Relaxed structures: Pm-3m LaMg(100) on P4/nmm ZrSiSe(001)

4 cells of LaMg(100) on 5 of ZrSiSe(001), with [001] along [120]; the film is strained by +1.8% and +1.8% in the plane and −3.0% along its normal. The learned potential PET-MAD placed the film on the substrate, for up to three pairs of terminations. DFT then relaxed up to 6 Å on each side of the interface, with the rest of the substrate held and the rest of the film rigid, and the same atoms of each slab alone.

The strained slab of Pm-3m LaMg(100) alone (12 La and 12 Mg atoms), relaxed in r2SCAN+rVV10:
24
Lattice="3.6095 7.2191 0 -7.2191 3.6095 0 0 0 22.4" pbc="T T F"
La -1.056 2.023 6.305
La -4.666 3.828 6.305
La 0.748 5.633 6.305
La -2.861 7.437 6.305
Mg -1.959 4.73 8.169
Mg -5.568 6.535 8.169
Mg -0.154 8.34 8.169
Mg -3.763 10.145 8.169
La -1.056 2.024 10.089
La -4.666 3.828 10.089
La 0.749 5.633 10.089
La -2.861 7.438 10.089
Mg -1.958 4.731 12.042
Mg -5.568 6.536 12.042
Mg -0.153 8.341 12.042
Mg -3.763 10.145 12.042
La -1.058 2.021 13.967
La -4.667 3.826 13.967
La 0.747 5.631 13.967
La -2.863 7.436 13.967
Mg -1.958 4.725 15.877
Mg -5.567 6.529 15.877
Mg -0.153 8.334 15.877
Mg -3.762 10.139 15.877

The interface (12 La, 12 Mg, 20 Se, 20 Si and 20 Zr atoms), relaxed in r2SCAN+rVV10:
84
Lattice="3.6095 7.2191 0 -7.2191 3.6095 0 0 0 40.32" pbc="T T F"
Se -5.417 3.612 7.259
Se -1.807 3.612 7.259
Se 1.802 3.612 7.259
Se -1.807 7.221 7.259
Se 1.802 7.221 7.259
Zr -3.612 1.806 8.389
Zr -0.002 1.806 8.389
Zr -3.612 5.416 8.389
Zr -0.002 5.416 8.389
Zr -3.612 9.025 8.389
Si -0.002 0.001 10.533
Si -1.808 1.804 10.534
Si -3.612 3.61 10.533
Si -0.002 3.61 10.533
Si -5.418 5.413 10.534
Si -1.808 5.413 10.534
Si 1.801 5.413 10.534
Si -3.612 7.22 10.533
Si -0.003 7.22 10.533
Si -1.808 9.023 10.534
Zr -5.414 3.61 12.685
Zr -1.805 3.61 12.685
Zr 1.805 3.61 12.685
Zr -1.805 7.219 12.685
Zr 1.805 7.219 12.685
Se -3.61 1.805 13.719
Se 0 1.805 13.719
Se -3.61 5.414 13.719
Se 0 5.414 13.719
Se -3.61 9.024 13.719
Se -5.414 3.61 15.883
Se -1.805 3.61 15.883
Se 1.805 3.61 15.883
Se -1.805 7.219 15.883
Se 1.805 7.219 15.883
Zr -3.61 1.805 16.917
Zr 0 1.805 16.917
Zr -3.61 5.414 16.917
Zr 0 5.414 16.917
Zr -3.61 9.024 16.917
Si -0.009 0.009 19.074
Si -1.805 1.797 19.07
Si -3.618 3.61 19.07
Si 0.009 3.609 19.07
Si -5.414 5.415 19.074
Si -1.804 5.423 19.07
Si 1.796 5.405 19.074
Si -3.6 7.211 19.074
Si 0 7.219 19.074
Si -1.796 9.034 19.074
Zr -1.805 3.61 21.148
Zr -5.421 3.639 21.189
Zr -5.407 7.191 21.189
Zr -1.776 7.227 21.19
Zr 1.776 7.213 21.19
Se -3.61 9.025 22.225
Se -3.524 1.832 22.44
Se -0.026 1.891 22.441
Se -3.584 5.33 22.44
Se -0.085 5.389 22.441
Mg 1.655 4.766 24.255
Mg -2.962 7.07 24.255
Mg 2.96 7.368 24.256
Mg -1.656 9.673 24.256
La -1.806 3.611 24.711
La -5.416 5.415 25.41
La -0.001 7.219 25.407
La -3.611 9.022 26.697
Mg -1.051 1.313 27.4
Mg -4.102 2.854 27.4
Mg 0.487 4.365 27.4
Mg -2.56 5.904 27.4
La -1.807 3.61 29.644
La -5.416 5.414 29.644
La -0.002 7.219 29.644
La -3.611 9.024 29.644
Mg -0.9 0.9 31.501
Mg -4.51 2.705 31.501
Mg 0.905 4.51 31.501
Mg -2.705 6.314 31.501
La -1.804 3.604 33.277
La -5.413 5.409 33.277
La 0.001 7.213 33.277
La -3.608 9.018 33.277

The strained slab of Pm-3m LaMg(100) alone (12 La and 12 Mg atoms), relaxed in r2SCAN+rVV10:
24
Lattice="3.6095 7.2191 0 -7.2191 3.6095 0 0 0 22.4" pbc="T T F"
Mg -0.84 0.647 6.334
Mg -4.776 2.61 6.339
Mg 1.145 4.607 6.336
Mg -2.795 6.582 6.34
La -1.815 3.611 8.23
La -5.429 5.416 8.348
La -0.009 7.22 8.358
La -3.624 9.03 8.466
Mg -0.936 0.981 10.297
Mg -4.453 2.738 10.294
Mg 0.819 4.487 10.296
Mg -2.699 6.247 10.293
La -1.818 3.614 12.244
La -5.428 5.419 12.244
La -0.013 7.224 12.244
La -3.623 9.029 12.244
Mg -0.912 0.905 14.101
Mg -4.521 2.71 14.101
Mg 0.893 4.515 14.101
Mg -2.716 6.319 14.101
La -1.815 3.609 15.877
La -5.425 5.413 15.877
La -0.01 7.218 15.877
La -3.62 9.023 15.877
